Relaxed point defects in Sm2Cu5Pd5 (Cmmm)

Each is one defect in a periodic cell, named by the atoms that it adds and removes. Nearby atoms may have rearranged, and its site needn't be the most stable one. Unless it was free, the lattice is the bulk crystal's, which may come from another functional.

One Cu vacancy (Cu19Pd20Sm8), relaxed in r2SCAN:
47
Lattice="-5.4049 0 8.1061 -5.4049 0 -8.1061 5.4049 -8.9853 0" pbc="T T T"
Pd -1.337 -6.695 -8.028
Sm 0 -8.853 -6.032
Sm -2.636 -4.525 -6.05
Pd -1.371 -2.378 -4.057
Pd -6.744 -2.149 -4.053
Pd -4.066 -2.149 -4.053
Pd -1.345 -6.857 -4.042
Pd 1.345 -6.857 -4.042
Pd -4.045 -6.645 -4.048
Pd -5.405 -4.414 -4.036
Sm 0 -8.946 -2.055
Sm -2.734 -4.486 -2.059
Cu 0 -3.194 -2.055
Cu -2.766 -7.546 -1.978
Cu 2.766 -7.546 -1.978
Cu -5.405 -5.938 -1.964
Cu 0 -5.899 -2.033
Cu -5.405 -2.995 -1.99
Cu -8.102 -1.43 -2.001
Cu -2.708 -1.43 -2.001
Cu -2.734 -8.98 0.008
Cu 2.734 -8.98 0.008
Pd -1.353 -6.733 -0.011
Pd 1.353 -6.733 -0.011
Cu -5.405 -4.481 0.028
Cu 0 -4.5 0.008
Pd -1.347 -2.273 -0.038
Pd -6.761 -2.234 0.002
Pd -4.048 -2.234 0.002
Pd -4.068 -6.695 0.078
Cu -2.657 -7.562 2.009
Cu 2.657 -7.562 2.009
Cu 0 -5.892 2.003
Cu -5.405 -2.999 1.984
Cu 0 -3.007 1.994
Cu -8.136 -1.441 1.993
Cu -2.674 -1.441 1.993
Sm 0 -8.982 2.063
Sm -2.769 -4.525 2.057
Pd -5.405 -4.635 3.876
Pd -4.033 -2.378 4.049
Pd -1.36 -6.645 4.058
Pd -7.904 -0.012 4.059
Pd -2.906 -0.012 4.059
Sm -2.671 -4.486 6.047
Sm -5.405 -0.072 6.054
Pd -4.058 -2.273 8.068
